Relaxed structures from a DFT study of an O vacancy near the interface of HfO2/SiO2 on Si(001)

They can include metastable forms and reference structures, such as a clean host or a free molecule. Learned potentials proposed many of the starting structures, and made any amorphous part.

A reaction's end (FH5Hf33O129Si122), relaxed in r2SCAN:
290
Lattice="10.8885 0 0 0 10.8885 0 1.0762 -0.3654 37.9438" pbc="T T T"
O 2.859 2.705 0.13
O 8.322 8.089 0.187
Si 4.036 3.832 0.279
Si 9.464 9.246 0.257
Si 1.593 1.712 0.404
Si 2.005 7.024 0.363
Si 4.105 9.363 0.413
Si 7.202 6.95 0.486
Si 7.512 1.775 0.556
Si 9.183 3.553 0.597
Si 0.243 8.12 1.534
Si 2.823 0.026 1.603
Si 5.675 2.753 1.644
Si 8.482 -0.006 1.706
Si 3.026 5.437 1.71
Si 5.633 8.168 1.737
Si 0.102 2.736 1.846
Si 8.306 5.359 1.787
Si 4.271 1.349 2.968
Si 9.785 6.765 2.989
Si 1.53 9.502 2.992
Si 7.035 9.544 3.041
Si 1.562 4.128 3.064
Si 4.342 6.774 3.122
Si 9.784 1.265 3.189
Si 6.927 4.074 3.152
Si 5.627 -0.005 4.378
Si 2.927 2.706 4.372
Si 8.347 2.674 4.437
Si 0.212 5.458 4.434
Si 8.403 8.134 4.363
Si 2.911 8.158 4.381
Si 5.642 5.433 4.529
Si 0.254 10.803 4.492
Si 1.607 1.337 5.788
Si 6.978 1.328 5.779
Si 4.249 4.046 5.801
Si 9.733 4.058 5.772
Si 1.565 6.811 5.779
Si 7.057 6.801 5.801
Si 4.285 9.508 5.76
Si 9.731 9.461 5.796
Si 8.355 -0.041 7.115
Si 0.211 2.692 7.131
Si 5.633 2.691 7.14
Si 2.904 5.436 7.134
Si 5.66 8.154 7.135
Si 2.951 -0.021 7.162
Si 8.39 5.412 7.163
Si 11.088 8.117 7.166
Si 4.315 1.339 8.533
Si 9.714 1.321 8.476
Si 6.999 4.04 8.499
Si 1.558 4.077 8.496
Si 4.291 6.771 8.49
Si 9.741 6.761 8.547
Si 1.565 9.488 8.499
Si 7.022 9.506 8.509
Si 11.053 -0.06 9.831
Si 2.947 2.742 9.842
Si 5.692 -0.019 9.885
Si 8.345 2.661 9.859
Si 5.643 5.402 9.858
Si 11.089 5.389 9.903
Si 2.942 8.136 9.857
Si 8.365 8.138 9.885
Si 1.549 1.343 11.086
Si 9.679 4.018 11.226
Si 1.58 6.774 11.224
Si 6.981 6.771 11.219
Si 4.327 9.501 11.204
Si 7.042 1.309 11.307
Si 4.316 4.057 11.273
Si 9.707 9.5 11.275
Si 2.942 0.053 12.424
Si 11.048 2.576 12.487
Si 8.331 5.415 12.578
Si 2.949 5.45 12.606
Si 5.663 8.141 12.611
Si 11.115 8.142 12.583
Si 8.355 -0.079 12.735
Si 5.672 2.673 12.659
Si 1.529 3.97 13.738
Si 1.645 9.585 13.781
Si 4.272 1.271 13.95
Si 9.733 6.78 13.917
Si 9.841 1.212 14.046
Si 7.01 4.056 14.028
Si 4.239 6.867 14.018
Si 6.987 9.43 14.131
Si 2.629 2.464 15.123
Si 10.947 5.161 15.063
Si 8.754 2.941 15.197
Si 3.293 8.73 15.197
Si 5.101 10.349 15.232
Si 5.827 5.717 15.274
Si 0.611 0.053 15.404
Si 8.209 7.805 15.415
O 1.624 1.324 15.739
O 9.841 4.078 15.69
O 7.057 6.692 15.695
H 0.851 5.801 16.135
O 3.075 3.343 16.422
H 5.374 -0.118 16.637
O 8.187 2.227 16.588
H 8.329 0.67 16.681
O 5.076 5.46 16.701
O 2.492 8.674 16.665
F 8.486 10.621 16.732
O 8.825 8.032 16.915
Si 1.261 9.546 17.345
O 6.485 3.663 17.878
Si 2.609 3.457 17.969
O 10.156 6.04 18.017
Si 7.865 2.853 18.068
O 1.084 4.044 18.077
Si 5.305 4.749 18.119
O 11.109 8.516 18.05
Si 9.774 7.611 18.151
O 9.231 3.621 18.498
O 2.718 2.008 18.641
O 3.825 4.315 18.642
O 1.928 10.411 18.557
Si 10.546 4.602 18.663
O 7.453 1.65 19.035
O 5.945 5.671 19.287
Si 2.055 0.832 19.503
O 9.02 7.828 19.603
O 11.443 1.353 19.878
O 6.652 10.166 19.975
O 10.758 4.807 20.24
Si 7.534 0.622 20.269
O 9.128 0.313 20.428
Si 6.389 5.258 20.795
O 2.896 0.581 20.859
Si 10.389 1.091 21.048
O 7.832 4.59 21.047
Si 9.194 8.054 21.204
Hf 5.995 8.871 21.295
O 5.289 4.217 21.416
O 6.386 6.724 21.509
O 10.368 9.004 21.584
O 7.091 1.266 21.673
O 3.249 5.804 21.651
Hf 9.714 4.521 21.825
O 10.023 2.472 21.895
O 4.153 8.277 21.878
O 7.853 8.64 22.031
O 2.864 3.178 22.141
O 9.307 6.638 22.053
O 1.553 7.746 22.141
Si 3.89 4.411 22.173
O 11.044 0.333 22.325
Si 3.016 7.231 22.361
O 5.384 10.331 22.573
Hf 3.148 1.072 22.764
O 11.293 4.86 23.141
Hf 0.694 9.28 23.119
Hf 7.58 6.693 23.327
O 2.585 10 23.286
Hf 6.578 0.891 23.549
O 4.898 1.996 23.583
O 1.597 1.857 23.718
O 3.84 4.643 23.832
O 6.475 5.057 23.805
Hf 10.436 1.585 23.95
O 8.861 4.915 23.935
O 8.412 2.029 24.014
O 3.347 7.249 24.037
O 5.881 7.66 24.044
Hf 4.437 9.236 24.123
Hf 1.85 3.87 24.163
Hf 10.432 6.074 24.73
O 11.465 7.868 24.652
O 10.637 10.645 24.724
O 8.734 7.497 24.783
O 6.224 10.182 24.89
Hf 7.504 3.653 25.006
Hf 5.04 5.961 24.974
O 3.721 0.369 25.059
O 11.003 3.112 25.249
O 6.58 1.71 25.547
O 1.382 5.518 25.461
Hf 4.54 2.232 25.719
O 2.717 3.05 25.888
O 5.587 4.049 25.913
Hf 2.159 7.353 26.003
O 3.717 8.806 26.026
O 6.704 6.301 26.315
O 3.761 6.057 26.499
O 8.606 9.804 26.52
O 9.788 6.026 26.602
Hf 6.819 -0.216 26.757
O 1.46 0.81 26.841
Hf 8.298 7.619 26.78
Hf 10.525 10.457 26.78
O 7.996 3.788 26.9
O 1.28 9.152 26.863
Hf 3.022 10.505 26.904
O 9.928 1.488 27.026
Hf 0.938 2.748 27.148
O 4.694 0.918 27.35
O 6.5 8.842 27.553
Hf 6.508 4.945 27.883
O 9.97 7.969 28.02
O 1.946 6.934 28.063
O 7.269 1.16 28.187
O 10.39 3.944 28.196
O 2.242 3.816 28.311
Hf 8.877 2.525 28.373
O 4.906 3.69 28.436
Hf 3.375 5.499 28.483
O 8.02 6.199 28.543
Hf 9.952 5.882 28.748
O 5.221 6.413 28.838
O 2.769 9.748 28.865
O 10.62 10.362 28.863
Hf 0.831 8.539 28.972
Hf 5.598 1.907 29.197
O 0.921 1.894 29.34
O 7.296 3.496 29.398
Hf 5.764 8.351 29.384
O 5.411 10.507 29.651
O 3.728 1.532 29.889
O 11.069 6.958 30.107
Hf 2.355 2.993 30.192
O 9.276 1.905 30.266
O 2.907 5.134 30.37
O 7.376 8.216 30.365
Hf 3.61 10.387 30.517
Hf 10.897 0.514 30.577
O 9.533 4.687 30.737
O 4.405 8.494 30.885
O 0.91 9.384 30.879
O 5.848 2.523 31.232
Hf 7.925 3.265 31.39
O 1.939 0.878 31.595
O 1.053 3.711 31.645
Si 7.706 8.42 31.934
Si 10.573 4.523 31.955
O 3.5 3.4 32.062
O 7.068 4.946 32.07
Hf 11.16 7.888 32.135
O 9.168 7.861 32.195
O 9.877 0.111 32.265
O 2.391 7.232 32.25
O 7.457 9.97 32.297
Si 4.826 2.615 32.506
Hf 2.511 5.204 32.45
O 7.804 1.724 32.62
O 11.231 5.835 32.617
O 3.2 9.853 32.691
O 6.499 7.607 32.756
Si 8.404 0.263 32.91
O 4.252 1.13 32.869
O 4.719 5.962 32.935
Si 2.737 0.491 32.983
Hf 4.049 7.97 32.955
O 9.758 3.606 33.058
Si 6.369 5.954 33.088
O 5.433 3.323 33.844
O 11.186 8.728 33.93
O 1.914 0.787 34.304
O 2.434 5.205 34.41
O 8.259 0.073 34.532
O 7.176 5.843 34.502
Si 9.976 3.445 34.72
O 3.407 7.623 34.811
O 11.501 2.89 35.064
O 8.782 2.514 35.248
O 9.247 7.468 35.238
O 3.479 2.539 35.323
O 9.63 4.918 35.276
Si 1.947 1.96 35.437
Si 5.107 2.796 35.37
Si 2.435 6.456 35.434
Si 10.745 8.138 35.358
Si 7.807 1.244 35.549
O 6.193 1.569 35.51
Si 8.475 6.061 35.468
O 11.815 6.98 35.72
O 5.434 3.795 36.62
O 10.798 9.214 36.606
O 1.854 1.262 36.898
O 2.86 5.877 36.895
O 8.154 0.774 37.046
O 7.853 5.984 36.967
H 5.834 9.57 37.148
H 10.744 3.609 37.211
O 4.101 7.861 37.877

A reaction's end (FH5Hf33O129Si122), relaxed in r2SCAN:
290
Lattice="10.8885 0 0 0 10.8885 0 1.0762 -0.3654 37.9438" pbc="T T T"
O 2.83 2.759 0.124
O 8.288 8.146 0.171
Si 9.441 9.292 0.239
Si 4.014 3.878 0.27
Si 1.571 1.759 0.401
Si 1.98 7.068 0.359
Si 4.07 9.415 0.388
Si 7.49 1.823 0.549
Si 7.179 6.997 0.471
Si 9.154 3.609 0.577
Si 0.214 8.168 1.521
Si 2.798 0.077 1.593
Si 5.649 2.802 1.633
Si 8.461 0.046 1.69
Si 3.007 5.488 1.702
Si 5.604 8.223 1.709
Si 0.074 2.798 1.824
Si 8.281 5.412 1.775
Si 4.238 1.405 2.955
Si 1.528 4.189 3.046
Si 9.752 6.824 2.977
Si 1.495 9.559 2.976
Si 7 9.603 3.016
Si 6.895 4.134 3.135
Si 4.313 6.839 3.102
Si 9.752 1.332 3.164
Si 8.365 8.198 4.343
Si 5.594 0.054 4.359
Si 8.315 2.736 4.415
Si 2.889 2.767 4.351
Si 0.18 5.519 4.418
Si 2.879 8.219 4.362
Si 0.217 -0.014 4.461
Si 5.61 5.5 4.507
Si 4.245 9.574 5.742
Si 1.559 1.405 5.763
Si 6.942 1.396 5.755
Si 4.209 4.116 5.77
Si 9.693 4.124 5.752
Si 1.531 6.878 5.758
Si 7.016 6.872 5.781
Si 9.689 9.545 5.761
Si 8.309 0.028 7.094
Si 2.901 0.05 7.13
Si 5.594 2.766 7.104
Si 11.054 2.759 7.113
Si 2.867 5.498 7.112
Si 8.35 5.485 7.136
Si 5.616 8.221 7.12
Si 11.054 8.212 7.119
Si 4.26 1.419 8.48
Si 9.659 1.394 8.456
Si 1.513 4.147 8.473
Si 6.946 4.121 8.47
Si 4.246 6.836 8.474
Si 9.697 6.876 8.481
Si 1.526 9.56 8.48
Si 6.967 9.585 8.494
Si 11.002 0.009 9.803
Si 5.603 0.06 9.843
Si 8.277 2.741 9.827
Si 2.916 2.812 9.814
Si 5.6 5.479 9.849
Si 11.052 5.529 9.82
Si 2.904 8.204 9.843
Si 8.318 8.211 9.855
Si 1.523 1.398 11.039
Si 9.615 4.194 11.089
Si 1.537 6.854 11.215
Si 6.938 6.856 11.212
Si 4.288 9.558 11.202
Si 9.653 9.569 11.246
Si 6.917 1.398 11.256
Si 4.264 4.141 11.265
Si 11.038 2.813 12.261
Si 2.856 0.055 12.422
Si 8.233 0.001 12.623
Si 8.273 5.481 12.557
Si 2.93 5.555 12.613
Si 5.654 8.23 12.64
Si 11.051 8.2 12.576
Si 5.581 2.754 12.678
Si 9.675 1.532 13.611
Si 1.491 4.058 13.688
Si 1.537 9.625 13.845
Si 4.163 1.297 13.922
Si 9.679 6.82 13.907
Si 6.94 4.159 14.041
Si 4.225 6.971 14.061
Si 6.993 9.522 14.184
Si 11.092 0.314 14.92
Si 10.899 5.195 15.041
Si 2.447 2.433 15.051
Si 8.691 2.996 15.129
Si 5.056 10.437 15.242
Si 3.247 8.806 15.274
Si 5.822 5.814 15.351
Si 8.255 7.848 15.493
O 1.271 1.41 15.564
O 9.804 4.101 15.65
O 7.032 6.814 15.838
H 10.091 10.579 15.817
H 0.815 5.809 16.122
O 2.99 3.171 16.393
O 8.241 2.137 16.455
H 5.311 0.007 16.639
O 5.088 5.374 16.744
O 2.647 8.578 16.825
O 9.051 8.045 16.944
F 0.815 10.401 17.249
O 6.544 3.516 17.806
Si 1.601 9.192 17.896
Si 7.912 2.658 17.956
Si 2.616 3.187 17.962
O 10.117 5.836 17.989
O 1.114 3.827 18.138
Si 5.337 4.548 18.107
Si 9.894 7.428 18.204
O 11.366 8.119 18.317
O 2.724 1.674 18.533
O 9.272 3.399 18.485
O 3.883 4.002 18.61
Si 10.554 4.409 18.654
O 7.477 1.466 18.939
O 2.34 9.945 19.123
O 5.944 5.458 19.304
O 9.084 7.684 19.615
Si 2.256 0.612 19.654
O 0.716 1.056 19.952
O 6.721 10.051 19.985
Si 7.584 0.531 20.244
O 10.753 4.693 20.224
O 9.186 0.249 20.405
Si 6.412 5.138 20.821
O 3.147 0.661 20.983
Si 10.461 0.966 21.064
O 7.864 4.497 21.103
Si 9.267 7.95 21.211
Hf 6.054 8.785 21.317
O 5.322 4.114 21.487
O 6.415 6.63 21.49
O 7.14 1.191 21.645
O 10.434 8.92 21.566
O 3.321 5.748 21.682
Hf 9.759 4.419 21.838
O 10.117 2.378 21.87
O 4.197 8.231 21.901
O 7.92 8.53 22.029
O 9.381 6.546 22.074
O 2.874 3.151 22.248
Si 3.934 4.356 22.243
O 1.603 7.675 22.161
O 11.041 0.232 22.389
Si 3.07 7.175 22.384
O 5.477 10.255 22.592
Hf 3.208 1.048 22.902
Hf 0.738 9.207 23.135
O 11.325 4.795 23.158
Hf 7.632 6.615 23.314
O 2.623 9.943 23.312
Hf 6.632 0.85 23.541
O 4.974 1.978 23.62
O 1.599 1.803 23.765
O 6.51 5.006 23.834
O 3.88 4.61 23.893
Hf 10.466 1.519 23.979
O 8.446 1.992 23.993
O 8.898 4.85 23.953
O 5.934 7.611 24.03
O 3.396 7.204 24.059
Hf 4.494 9.18 24.123
Hf 1.877 3.823 24.2
Hf 10.464 6.018 24.741
O 11.496 7.814 24.669
O 8.762 7.434 24.783
O 10.662 10.587 24.763
O 6.25 10.154 24.91
Hf 7.545 3.605 25.023
Hf 5.089 5.934 25
O 3.752 0.36 25.058
O 11.025 3.073 25.282
O 1.416 5.478 25.481
O 6.64 1.668 25.569
Hf 4.6 2.212 25.765
O 2.759 2.994 25.915
O 5.636 4.019 25.946
Hf 2.196 7.314 26.018
O 3.754 8.778 26.027
O 6.731 6.278 26.341
O 3.799 6.026 26.518
O 8.629 9.755 26.532
O 9.817 5.987 26.613
Hf 6.85 -0.247 26.773
Hf 8.332 7.58 26.784
Hf 10.547 10.405 26.807
O 1.482 0.766 26.858
O 8.034 3.759 26.918
O 1.317 9.113 26.873
Hf 3.05 10.471 26.904
O 9.947 1.441 27.046
Hf 0.965 2.704 27.17
O 4.731 0.871 27.363
O 6.512 8.816 27.567
Hf 6.541 4.91 27.903
O 10.013 7.944 28.014
O 1.98 6.899 28.077
O 7.297 1.125 28.214
O 10.42 3.909 28.213
O 2.267 3.784 28.325
Hf 8.905 2.491 28.388
O 4.934 3.648 28.441
Hf 3.408 5.462 28.497
O 8.056 6.173 28.554
Hf 9.986 5.851 28.754
O 5.253 6.376 28.861
O 2.805 9.719 28.863
O 10.646 10.326 28.889
Hf 0.87 8.508 28.982
Hf 5.625 1.867 29.222
O 0.944 1.862 29.35
O 7.322 3.467 29.411
Hf 5.779 8.324 29.392
O 5.432 10.49 29.682
O 3.745 1.507 29.898
O 11.095 6.937 30.115
Hf 2.372 2.967 30.208
O 9.304 1.885 30.285
O 2.927 5.109 30.383
O 7.396 8.204 30.366
Hf 3.621 10.364 30.526
Hf 10.919 0.488 30.594
O 9.553 4.674 30.734
O 4.413 8.47 30.89
O 0.956 9.362 30.89
O 5.863 2.508 31.244
Hf 7.947 3.249 31.4
O 1.961 0.863 31.606
O 1.065 3.692 31.654
Si 7.723 8.401 31.936
Si 10.588 4.512 31.955
O 3.509 3.379 32.074
O 7.079 4.931 32.066
Hf 11.179 7.871 32.139
O 9.185 7.839 32.194
O 9.893 0.087 32.28
O 2.404 7.215 32.258
O 7.474 9.948 32.311
Si 4.841 2.602 32.516
Hf 2.526 5.188 32.46
O 7.819 1.704 32.623
O 11.246 5.819 32.623
O 6.509 7.59 32.749
O 3.223 9.841 32.703
Si 8.418 0.244 32.921
O 4.273 1.119 32.891
O 4.728 5.945 32.938
Si 2.758 0.479 32.996
Hf 4.065 7.955 32.958
O 9.756 3.602 33.052
Si 6.378 5.937 33.083
O 5.444 3.328 33.846
O 11.196 8.733 33.922
O 1.924 0.783 34.309
O 2.438 5.204 34.421
O 8.258 0.071 34.544
O 7.183 5.835 34.498
Si 9.973 3.448 34.716
O 3.415 7.621 34.813
O 11.498 2.892 35.05
O 8.774 2.522 35.24
O 9.251 7.475 35.225
O 3.477 2.549 35.316
O 9.633 4.924 35.268
Si 1.946 1.967 35.429
Si 5.104 2.809 35.37
Si 2.434 6.462 35.435
Si 10.746 8.151 35.35
Si 7.799 1.252 35.547
O 6.186 1.578 35.513
Si 8.479 6.069 35.46
O 11.815 6.994 35.718
O 5.425 3.82 36.609
O 10.791 9.238 36.587
O 1.841 1.284 36.894
O 2.85 5.896 36.902
O 8.141 0.798 37.048
O 7.851 6.007 36.957
H 5.788 9.623 37.119
H 10.714 3.664 37.19
O 4.061 7.915 37.861

A reaction's end (FH5Hf33O129Si122), relaxed in r2SCAN:
290
Lattice="10.8885 0 0 0 10.8885 0 1.0762 -0.3654 37.9438" pbc="T T T"
O 2.867 2.703 0.125
O 8.331 8.086 0.184
Si 4.043 3.832 0.279
Si 9.471 9.246 0.258
Si 1.601 1.712 0.403
Si 2.012 7.024 0.364
Si 4.115 9.36 0.411
Si 7.21 6.949 0.487
Si 7.52 1.775 0.556
Si 9.192 3.552 0.597
Si 0.252 8.121 1.534
Si 2.833 0.025 1.601
Si 5.683 2.753 1.644
Si 8.49 -0.006 1.705
Si 3.034 5.436 1.711
Si 5.643 8.168 1.738
Si 0.111 2.735 1.846
Si 8.316 5.358 1.786
Si 4.281 1.347 2.967
Si 9.795 6.763 2.989
Si 1.541 9.501 2.991
Si 7.045 9.543 3.041
Si 1.572 4.126 3.065
Si 4.353 6.772 3.121
Si 9.794 1.262 3.188
Si 6.938 4.072 3.152
Si 5.638 -0.006 4.377
Si 2.939 2.704 4.372
Si 8.359 2.673 4.435
Si 0.223 5.456 4.434
Si 8.414 8.133 4.363
Si 2.923 8.156 4.38
Si 5.654 5.433 4.529
Si 0.266 10.801 4.49
Si 1.62 1.334 5.787
Si 6.991 1.327 5.778
Si 4.262 4.044 5.8
Si 9.745 4.055 5.772
Si 1.579 6.809 5.777
Si 7.07 6.8 5.8
Si 4.298 9.507 5.759
Si 9.745 9.458 5.795
Si 8.371 -0.042 7.112
Si 0.225 2.689 7.131
Si 5.646 2.689 7.138
Si 2.918 5.434 7.133
Si 5.674 8.153 7.135
Si 2.965 -0.023 7.161
Si 8.404 5.41 7.162
Si 0.215 8.114 7.165
Si 4.33 1.337 8.531
Si 9.729 1.318 8.476
Si 7.013 4.038 8.497
Si 1.573 4.073 8.494
Si 4.306 6.769 8.489
Si 9.758 6.756 8.546
Si 1.581 9.484 8.498
Si 7.04 9.505 8.506
Si 11.071 -0.064 9.83
Si 2.962 2.739 9.841
Si 5.712 -0.019 9.881
Si 8.36 2.661 9.857
Si 5.657 5.4 9.856
Si 11.106 5.382 9.904
Si 2.958 8.133 9.858
Si 8.384 8.136 9.88
Si 1.567 1.338 11.085
Si 9.697 4.01 11.228
Si 1.598 6.767 11.226
Si 7.002 6.768 11.212
Si 4.35 9.5 11.199
Si 7.055 1.312 11.305
Si 4.33 4.056 11.272
Si 9.728 9.493 11.272
Si 2.968 0.052 12.419
Si 11.061 2.56 12.491
Si 2.968 5.446 12.612
Si 8.348 5.412 12.572
Si 5.681 8.134 12.605
Si 11.135 8.134 12.585
Si 8.377 -0.079 12.722
Si 5.689 2.68 12.66
Si 1.539 3.962 13.735
Si 1.68 9.572 13.77
Si 4.289 1.276 13.949
Si 9.748 6.77 13.919
Si 7.04 4.055 14.026
Si 4.269 6.863 14.021
Si 9.853 1.193 14.056
Si 7.008 9.434 14.111
Si 2.63 2.45 15.122
Si 10.95 5.139 15.067
Si 8.756 2.908 15.21
Si 3.331 8.732 15.195
Si 5.13 10.355 15.222
Si 5.859 5.718 15.28
Si 0.636 0.018 15.392
Si 8.227 7.813 15.406
O 1.63 1.303 15.733
O 9.855 4.05 15.691
O 7.079 6.704 15.727
H 0.855 5.785 16.137
O 3.058 3.333 16.424
H 5.415 -0.123 16.628
O 8.136 2.215 16.553
O 5.083 5.453 16.693
O 2.553 8.693 16.673
O 8.851 8.127 16.895
Si 1.275 9.52 17.333
F 9.669 -0.036 17.884
O 6.446 3.633 17.885
Si 7.829 2.804 18.022
Si 2.579 3.458 17.964
O 10.064 6.012 17.973
O 11.183 8.41 18.016
O 1.048 4.037 18.063
Si 5.286 4.733 18.111
Si 9.786 7.607 18.119
O 9.194 3.575 18.493
O 2.69 2.01 18.647
O 3.795 4.324 18.631
Si 10.489 4.581 18.625
O 1.888 10.404 18.568
H 9.552 0.073 18.818
O 7.394 1.641 19.039
O 5.929 5.66 19.279
Si 2.039 0.827 19.505
O 9.041 7.849 19.578
O 11.435 1.357 19.909
O 6.638 10.163 19.986
O 10.716 4.814 20.202
Si 7.491 0.634 20.275
O 9.123 0.348 20.372
Si 6.371 5.259 20.788
O 2.881 0.581 20.864
Si 10.374 1.121 21.073
O 7.816 4.605 21.066
Si 9.195 8.06 21.183
Hf 5.978 8.866 21.306
O 5.274 4.218 21.416
O 6.364 6.729 21.5
O 10.363 9.019 21.564
O 7.117 1.252 21.7
O 3.236 5.809 21.653
Hf 9.708 4.541 21.808
O 9.995 2.489 21.908
O 4.13 8.287 21.882
O 9.307 6.649 22.041
O 7.849 8.639 22.011
O 2.854 3.181 22.148
Si 3.879 4.416 22.175
O 1.531 7.744 22.151
O 10.978 0.334 22.348
Si 2.997 7.234 22.363
O 5.368 10.338 22.579
Hf 3.139 1.076 22.767
O 11.284 4.865 23.135
Hf 0.672 9.282 23.122
Hf 7.573 6.694 23.311
O 2.559 10.007 23.287
Hf 6.565 0.887 23.572
O 4.892 2.002 23.588
O 1.574 1.857 23.708
O 3.828 4.65 23.833
O 6.463 5.065 23.802
O 8.85 4.922 23.931
Hf 10.416 1.588 23.978
O 8.397 2.03 24.029
O 3.334 7.255 24.039
O 5.87 7.667 24.028
Hf 4.418 9.239 24.123
Hf 1.837 3.871 24.159
Hf 10.42 6.075 24.728
O 11.449 7.873 24.655
O 10.628 10.644 24.738
O 8.719 7.498 24.775
O 6.209 10.178 24.899
Hf 7.492 3.662 25.003
Hf 5.031 5.969 24.97
O 3.708 0.372 25.056
O 10.995 3.123 25.255
O 1.372 5.522 25.456
O 6.567 1.709 25.559
Hf 4.529 2.237 25.725
O 2.704 3.051 25.885
O 5.576 4.053 25.908
Hf 2.147 7.354 26.004
O 3.706 8.809 26.026
O 6.693 6.304 26.312
O 3.752 6.061 26.497
O 8.591 9.807 26.523
O 9.777 6.03 26.6
Hf 6.801 -0.217 26.769
O 1.448 0.811 26.844
Hf 8.288 7.621 26.775
Hf 10.511 10.454 26.79
O 7.986 3.792 26.897
O 1.27 9.153 26.867
Hf 3.009 10.507 26.905
O 9.917 1.49 27.022
Hf 0.932 2.75 27.152
O 4.683 0.915 27.351
O 6.49 8.837 27.555
Hf 6.5 4.947 27.881
O 9.962 7.976 28.015
O 1.936 6.934 28.064
O 7.263 1.161 28.192
O 10.382 3.948 28.195
O 2.238 3.817 28.31
Hf 8.869 2.528 28.372
O 4.901 3.686 28.429
Hf 3.367 5.502 28.483
O 8.011 6.204 28.54
Hf 9.943 5.886 28.746
O 5.213 6.41 28.839
O 2.76 9.751 28.866
O 10.611 10.365 28.87
Hf 0.823 8.541 28.975
Hf 5.592 1.91 29.199
O 0.917 1.898 29.34
O 7.291 3.501 29.397
Hf 5.759 8.347 29.388
O 5.405 10.504 29.648
O 3.724 1.532 29.89
O 11.059 6.962 30.106
Hf 2.351 2.995 30.194
O 9.271 1.91 30.264
O 2.902 5.134 30.37
O 7.371 8.214 30.369
Hf 3.605 10.387 30.517
Hf 10.893 0.518 30.581
O 9.529 4.69 30.736
O 4.398 8.493 30.885
O 0.906 9.385 30.882
O 5.843 2.528 31.231
Hf 7.921 3.269 31.39
O 1.936 0.88 31.596
O 1.049 3.712 31.644
Si 7.702 8.422 31.937
Si 10.569 4.525 31.954
O 3.496 3.402 32.063
O 7.064 4.95 32.07
Hf 11.156 7.89 32.139
O 9.164 7.864 32.199
O 9.872 0.115 32.266
O 2.387 7.233 32.251
O 7.452 9.973 32.296
Si 4.823 2.617 32.508
Hf 2.508 5.205 32.453
O 7.799 1.727 32.617
O 11.228 5.836 32.616
O 3.198 9.855 32.69
O 6.494 7.611 32.76
Si 8.398 0.266 32.911
O 4.251 1.131 32.867
O 4.717 5.963 32.936
Si 2.736 0.493 32.984
Hf 4.046 7.971 32.959
O 9.754 3.607 33.057
Si 6.366 5.956 33.091
O 5.433 3.324 33.844
O 11.185 8.73 33.932
O 1.914 0.788 34.305
O 2.431 5.207 34.411
O 8.254 0.075 34.532
O 7.175 5.845 34.503
Si 9.975 3.445 34.72
O 3.404 7.625 34.812
O 11.501 2.89 35.061
O 8.78 2.515 35.246
O 9.247 7.47 35.237
O 3.479 2.543 35.32
O 9.63 4.919 35.273
Si 1.948 1.961 35.438
Si 5.107 2.799 35.372
Si 2.433 6.456 35.437
Si 10.745 8.14 35.361
O 6.192 1.57 35.511
Si 8.475 6.063 35.469
Si 7.806 1.245 35.552
O 11.813 6.979 35.72
O 5.436 3.798 36.618
O 10.802 9.216 36.606
O 1.858 1.264 36.898
O 2.861 5.877 36.895
O 8.157 0.775 37.047
O 7.856 5.984 36.968
H 5.843 9.566 37.144
H 10.752 3.608 37.21
O 4.112 7.858 37.874
